Relaxed crystal structures

Na3NbO4 (C2/m), relaxed in r2SCAN:
{"group": "C2/m", "cell": {"a": 10.846, "b": 3.142, "c": 5.663, "beta": 102.78}, "sites": [["Nb", "2a", 0, 0, 0], ["Na", "2d", 0, 0.5, 0.5], ["Na", "4i", 0.2417, 0, 0.7323], ["O", "4i", 0.1094, 0, 0.3196], ["O", "4i", 0.3979, 0, 0.0981]]}

Na3NbO4 (C2), relaxed in r2SCAN:
{"group": "C2", "cell": {"a": 10.853, "b": 3.208, "c": 5.653, "beta": 103.09}, "sites": [["Na", "2a", 0, 0, 0], ["Na", "4c", 0.2415, 0.4911, 0.2311], ["Nb", "2b", 0, 0.5734, 0.5], ["O", "4c", 0.1052, 0.9832, 0.3991], ["O", "4c", 0.1085, 0.484, 0.8169]]}

Na3NbO4 (I-43m), relaxed in r2SCAN:
{"group": "I-43m", "cell": {"a": 5.959}, "sites": [["Nb", "2a", 0, 0, 0], ["Na", "6b", 0, 0.5, 0.5], ["O", "8c", 0.1801, 0.1801, 0.1801]]}

Na3NbO4 (R3m), relaxed in r2SCAN:
{"group": "R3m", "cell": {"a": 7.972, "c": 5.714}, "sites": [["Nb", "3a", 0, 0, 0], ["Na", "9b", 0.1955, -0.1955, 0.2417], ["O", "3a", 0, 0, 0.3309], ["O", "9b", 0.1222, -0.1222, -0.1338]]}

Na3NbO4 (C2), relaxed in r2SCAN:
{"group": "C2", "cell": {"a": 8.961, "b": 5.916, "c": 5.851, "beta": 128.84}, "sites": [["Na", "2a", 0, 0, 0], ["Na", "4c", 0.2465, 0.0696, 0.7476], ["Nb", "2b", 0, 0.5827, 0.5], ["O", "4c", 0.1281, 0.7669, 0.8309], ["O", "4c", 0.1684, 0.4, 0.5018]]}

Na3NbO4 (R3m), relaxed in r2SCAN:
{"group": "R3m", "cell": {"a": 9.179, "c": 4.466}, "sites": [["Nb", "3a", 0, 0, 0], ["Na", "9b", 0.1523, -0.1523, 0.4228], ["O", "3a", 0, 0, 0.4169], ["O", "9b", 0.1149, -0.1149, -0.0856]]}

Na3NbO4 (P1), relaxed in r2SCAN:
{"group": "P1", "cell": {"a": 5.764, "b": 5.303, "c": 5.752, "alpha": 116.3, "beta": 109.09, "gamma": 116.23}, "sites": [["Nb", "1a", 0, 0, 0], ["Na", "1a", 0.5206, -0.01, 0.4407], ["Na", "1a", 0.2048, 0.5088, 0.7004], ["Na", "1a", 0.7071, 0.496, 0.1844], ["O", "1a", 0.4376, 0.4562, 0.4332], ["O", "1a", -0.0246, 0.6213, -0.0367], ["O", "1a", 0.7506, 0.0638, 0.124], ["O", "1a", 0.1025, 0.0735, 0.7462]]}
